Relaxed point defects in Zn2Y2S5 (C2/c)

Each is one defect in a periodic cell, named by the atoms that it adds and removes. Nearby atoms may have rearranged, and its site needn't be the most stable one. Unless it was free, the lattice is the bulk crystal's, which may come from another functional.

P in place of one S atom (PS29Y12Zn12, charge +1), loosely relaxed in r2SCAN:
54
Lattice="-3.7432 0 9.2822 6.6275 -10.1759 0.0232 6.6275 10.1759 0.0232" pbc="T T T"
P 1.507 1.228 0.22
Zn 6.012 4.615 0.272
S 5.109 -4.503 0.356
Zn 6.048 -2.307 0.39
Zn 5.81 -8.938 0.452
S 11.718 -1.067 0.535
S 5.128 2.339 0.458
Y 3.835 -0.054 1.033
Y 10.092 3.538 1.124
S 8.757 -5.561 1.164
Y 10.183 -3.262 1.161
S 2.237 -2.336 1.192
S 8.727 1.153 1.254
S 5.754 5.768 2.234
S 2.004 1.25 2.348
S 5.457 -7.755 2.426
S 5.847 -1.113 2.357
Y 1.05 3.612 3.402
S 2.607 -5.603 3.471
Y 1.199 -3.264 3.5
S 9.332 -2.229 3.556
Y 7.907 0.114 3.644
S -0.353 -1.043 4.217
Zn 5.41 4.624 4.155
S 6.293 -4.387 4.268
S 6.222 2.319 4.309
Zn 5.395 -8.934 4.383
Zn 5.428 -2.138 4.376
S 3.222 4.393 4.942
Zn 4.097 -4.62 4.953
S 3.224 -2.292 5.033
Zn 4.133 8.946 5.09
S 9.876 1.054 5.257
Zn 4.38 2.54 5.646
Y 8.358 -3.464 5.83
Y 1.623 -0.214 5.819
S 0.368 2.195 5.772
Y 8.299 3.313 5.805
S 6.797 5.618 5.787
S 6.882 -1.154 5.886
S 3.881 -5.8 6.922
S 3.783 0.905 7.006
S 3.778 7.942 7.121
Y -0.737 -3.571 8.124
S 0.839 -1.295 8.069
S 7.35 2.218 8.133
S 0.78 5.628 8.094
Y -0.589 3.295 8.16
Y 5.992 -0.152 8.26
S 4.389 4.348 8.699
S 4.437 -2.371 8.829
Zn 3.555 -4.668 8.886
Zn 3.514 2.054 9.01
Zn -2.987 -1.085 9.175

P in place of one S atom (PS29Y12Zn12, charge +3), loosely relaxed in r2SCAN:
54
Lattice="-3.7432 0 9.2822 6.6275 -10.1759 0.0232 6.6275 10.1759 0.0232" pbc="T T T"
Zn 6.025 -2.154 0.28
S 5.093 -4.408 0.416
S 11.605 -1.358 0.414
S 5.179 2.384 0.423
Zn 6.07 4.666 0.353
S 8.642 -5.848 1.133
S 1.965 -1.834 1.052
Y 10.055 -3.491 1.237
Y 3.844 0.139 1.247
S 8.953 1.176 1.237
Zn 11.368 0.637 1.323
Y 10.245 3.691 1.315
S 5.926 -1.031 2.308
S 5.725 5.787 2.326
S 5.518 -7.925 2.611
Y 1.229 -3.128 3.383
S 2.574 -5.554 3.513
S 9.35 -2.122 3.487
S 2.714 1.149 3.47
Y 1.205 3.418 3.545
Y 7.888 0.202 3.687
S 6.311 -4.471 4.12
Zn 5.484 -2.189 4.249
S -0.255 -0.939 4.204
S 6.37 2.424 4.279
Zn 5.439 4.701 4.32
Zn 5.394 -8.932 4.707
Zn 4.14 -4.552 4.935
Zn 4.424 8.443 4.935
S 3.3 -2.299 4.958
Zn 4.161 2.212 4.956
S 3.239 4.454 5.008
S 9.875 1.077 5.647
Y 8.302 -3.549 5.716
S 6.903 -1.188 5.8
Y 1.839 -0.134 5.805
S 6.817 5.84 5.828
S 0.403 2.211 5.929
Y 8.203 3.568 5.907
S 3.896 -5.692 6.891
S 3.955 1.103 6.983
S 3.787 7.693 6.953
P 3.346 -8.965 7.81
S 0.797 -1.068 8.139
Y 5.883 -0.36 8.106
Y -0.552 3.427 8.101
S 0.836 5.664 8.124
Y -0.705 -3.371 8.246
S 7.946 1.888 8.194
Zn 3.31 9.164 8.679
S 4.411 -2.484 8.829
Zn 3.494 -4.73 8.919
S 4.535 4.451 8.929
Zn 3.636 2.22 8.951

P in place of one S atom (PS29Y12Zn12, charge +2, atomic moments summing to 0.5 μB), loosely relaxed in r2SCAN:
54
Lattice="-3.7432 0 9.2822 6.6275 -10.1759 0.0232 6.6275 10.1759 0.0232" pbc="T T T"
Zn 5.991 -8.944 0.279
Zn 5.975 4.61 0.318
Zn 6.063 -2.27 0.435
S 5.06 2.3 0.42
S 5.125 -4.499 0.463
S 11.747 -1.026 0.494
Y 3.631 -0.02 0.923
Y 10.214 -3.239 1.147
S 8.77 -5.595 1.204
S 2.1 -2.294 1.156
Y 10.186 3.487 1.182
S 8.793 1.148 1.279
S 5.759 -7.824 2.297
S 5.768 -1.013 2.302
S 5.708 5.735 2.31
Y 7.654 -6.382 3.472
S 2.656 -5.502 3.491
Y 1.082 -3.175 3.523
S 9.301 -2.249 3.532
Y 7.862 0.107 3.591
P 2.967 0.345 3.692
S 6.264 -4.262 4.209
S 6.187 2.296 4.25
Zn 5.329 -8.88 4.278
Zn 5.431 -2.046 4.319
S -0.331 -0.913 4.293
Zn 5.363 4.582 4.266
S 3.129 -1.522 4.685
Zn 4.362 -5.165 4.929
S 3.172 4.304 4.977
Zn 4.101 9.002 5.006
S 9.828 1.104 5.136
Zn 4.062 2.098 5.172
S 0.128 2.473 5.718
Y 8.204 3.309 5.773
S 6.806 5.654 5.792
Y 8.39 -3.468 5.871
S 6.875 -1.171 5.885
Y 1.41 0.168 6.103
S 3.76 -5.791 6.99
S 3.873 7.842 6.983
S 3.763 0.989 7.128
S 0.847 -1.387 8.111
S 7.381 2.243 8.136
S 0.774 5.617 8.105
Y -0.704 -3.628 8.189
Y 5.972 -0.102 8.229
Y -0.696 3.306 8.21
S 4.444 -2.377 8.833
S -2.177 1.042 8.858
S 4.408 4.376 8.884
Zn 3.554 -4.611 8.955
Zn 3.535 8.926 8.984
Zn 3.551 2.132 9.101

P in place of one S atom (PS29Y12Zn12, atomic moments summing to 0.5 μB), loosely relaxed in r2SCAN:
54
Lattice="-3.7432 0 9.2822 6.6275 -10.1759 0.0232 6.6275 10.1759 0.0232" pbc="T T T"
Zn 6.003 -8.937 0.355
S 5.107 -4.454 0.442
Zn 5.994 -2.187 0.389
Zn 5.975 4.623 0.364
S 11.733 -1.046 0.464
S 5.069 2.346 0.481
Y 3.539 0.052 1.02
Y 10.19 -3.273 1.142
S 8.749 -5.603 1.186
S 2.076 -2.255 1.152
Y 10.2 3.497 1.164
S 8.753 1.165 1.25
S 5.724 -7.806 2.339
S 5.677 -1.015 2.336
S 5.684 5.749 2.35
P 2.682 1.203 3.412
S 2.641 -5.627 3.474
Y 1.202 -3.279 3.529
S 9.276 -2.21 3.49
Y 1.207 3.594 3.518
Y 7.806 0.117 3.576
S 6.277 -4.401 4.244
S -0.297 -1.021 4.214
Zn 5.42 -8.923 4.326
Zn 5.387 -2.137 4.325
S 6.201 2.322 4.294
Zn 5.386 4.606 4.328
Zn 4.11 -4.643 5.002
Zn 4.129 8.964 4.97
S 3.229 -2.377 5.104
S 9.858 1.057 5.091
Zn 3.99 2.186 5.103
S 3.213 4.492 5.115
Y 8.303 -3.467 5.797
Y 1.738 -0.15 5.81
S 0.282 2.22 5.81
Y 8.288 3.273 5.781
S 6.86 5.612 5.84
S 6.846 -1.145 5.863
S 3.848 7.816 6.947
S 3.816 -5.778 6.978
S 3.797 1.037 7.076
S 0.804 -1.238 8.091
S 7.408 2.229 8.147
S 0.787 5.615 8.108
Y -0.68 -3.546 8.171
Y 5.959 -0.1 8.22
Y -0.655 3.274 8.16
S -2.22 1.034 8.785
Zn 3.539 -4.622 8.948
S 4.42 -2.342 8.883
S 4.414 4.423 8.909
Zn 3.52 8.94 8.92
Zn 3.514 2.153 9.056

P in place of one S atom (PS59Y24Zn24, charge -1), relaxed in r2SCAN:
108
Lattice="-13.2549 0 -0.0465 -2.8843 10.1759 -9.3054 -2.8843 -10.1759 -9.3054" pbc="T T T"
Y -15.47 0.112 -17.534
S -10.287 1.165 -17.446
S -13.338 -1.036 -16.317
S -6.711 2.365 -16.288
S -9.751 -2.218 -15.162
S -16.372 1.166 -15.189
Y -17.834 -3.273 -15.115
Y -11.201 0.111 -15.095
Y -17.817 3.509 -15.13
S -12.753 -4.446 -14.412
S -6.122 -1.047 -14.369
S -12.738 2.35 -14.406
Zn -13.616 -2.17 -14.33
Zn -6.974 1.237 -14.289
Zn -13.609 4.631 -14.331
Zn -14.93 -4.63 -13.659
Zn -14.918 2.167 -13.653
S -15.799 -2.34 -13.585
Zn -8.305 -1.234 -13.595
S -9.17 1.058 -13.587
S -15.791 4.447 -13.583
Y -10.718 -3.499 -12.877
S -5.543 -4.553 -12.778
S -12.168 -1.162 -12.807
Y -4.089 -0.095 -12.832
S -5.504 2.251 -12.798
Y -10.705 3.276 -12.842
S -12.153 5.625 -12.806
S -15.211 -5.763 -11.677
S -15.199 1.034 -11.673
S -8.577 4.454 -11.662
S -8.606 -2.387 -11.638
S -5.005 -7.937 -10.5
Y -13.065 -6.892 -10.459
S -11.626 -4.568 -10.534
S -4.974 -1.195 -10.51
S -11.668 2.246 -10.522
S -4.999 5.655 -10.495
Y -13.069 6.67 -10.462
Y -6.458 -3.491 -10.424
Y -13.051 -0.108 -10.434
Y -6.461 3.248 -10.414
S -14.619 -9.119 -9.766
S -14.614 -2.355 -9.778
P -7.965 1.084 -9.85
S -14.622 4.463 -9.765
Zn -8.861 -8.007 -9.663
S -7.994 -5.741 -9.748
Zn -15.485 -4.632 -9.691
Zn -8.805 -1.086 -9.69
Zn -15.494 2.172 -9.691
Zn -8.852 5.562 -9.677
S -7.991 7.856 -9.748
Zn -15.481 8.954 -9.697
Zn -3.547 -8.928 -8.969
Zn -10.17 -5.54 -8.993
Zn -3.534 -2.171 -8.966
Zn -10.073 1.305 -9.03
Zn -3.558 4.631 -8.974
Zn -10.174 8.011 -8.996
S -11.043 -7.833 -8.911
S -4.413 -4.455 -8.897
S -11.061 -1.082 -8.942
S -4.396 2.363 -8.88
S -11.039 5.739 -8.922
S -4.408 9.146 -8.898
Y -5.965 -6.663 -8.198
S -14.021 -5.621 -8.17
Y -12.568 -3.254 -8.244
Y -6.014 0.11 -8.249
S -14.044 1.171 -8.157
Y -12.598 3.497 -8.237
Y -5.959 6.91 -8.208
S -14.032 7.952 -8.163
S -7.407 -2.263 -8.142
S -7.405 4.603 -8.125
S -10.454 -4.423 -7.009
S -3.821 -1.026 -6.996
S -10.494 2.368 -6.997
S -3.827 5.766 -6.984
S -6.878 -5.62 -5.855
S -13.508 -2.229 -5.884
S -13.51 4.563 -5.884
Y -8.31 -3.27 -5.812
Y -14.959 0.107 -5.824
S -6.869 1.158 -5.849
Y -8.321 3.479 -5.829
S -3.235 -4.44 -5.09
S -9.868 -1.043 -5.102
S -3.241 2.349 -5.076
Zn -4.104 -2.161 -5.026
Zn -10.764 1.243 -5.018
Zn -4.124 4.64 -5
Zn -12.05 -1.232 -4.365
Zn -5.42 -4.61 -4.333
S -6.287 -2.329 -4.264
S -12.936 1.044 -4.26
Zn -5.423 2.166 -4.331
S -6.303 4.437 -4.263
Y -7.834 -0.104 -3.574
Y -1.214 -3.508 -3.533
S -2.656 -1.167 -3.476
S -9.283 2.23 -3.501
Y -1.216 3.288 -3.547
S -12.322 -2.355 -2.374
S -5.7 1.038 -2.342
S -8.745 -1.16 -1.22
Y -3.559 -0.102 -1.135
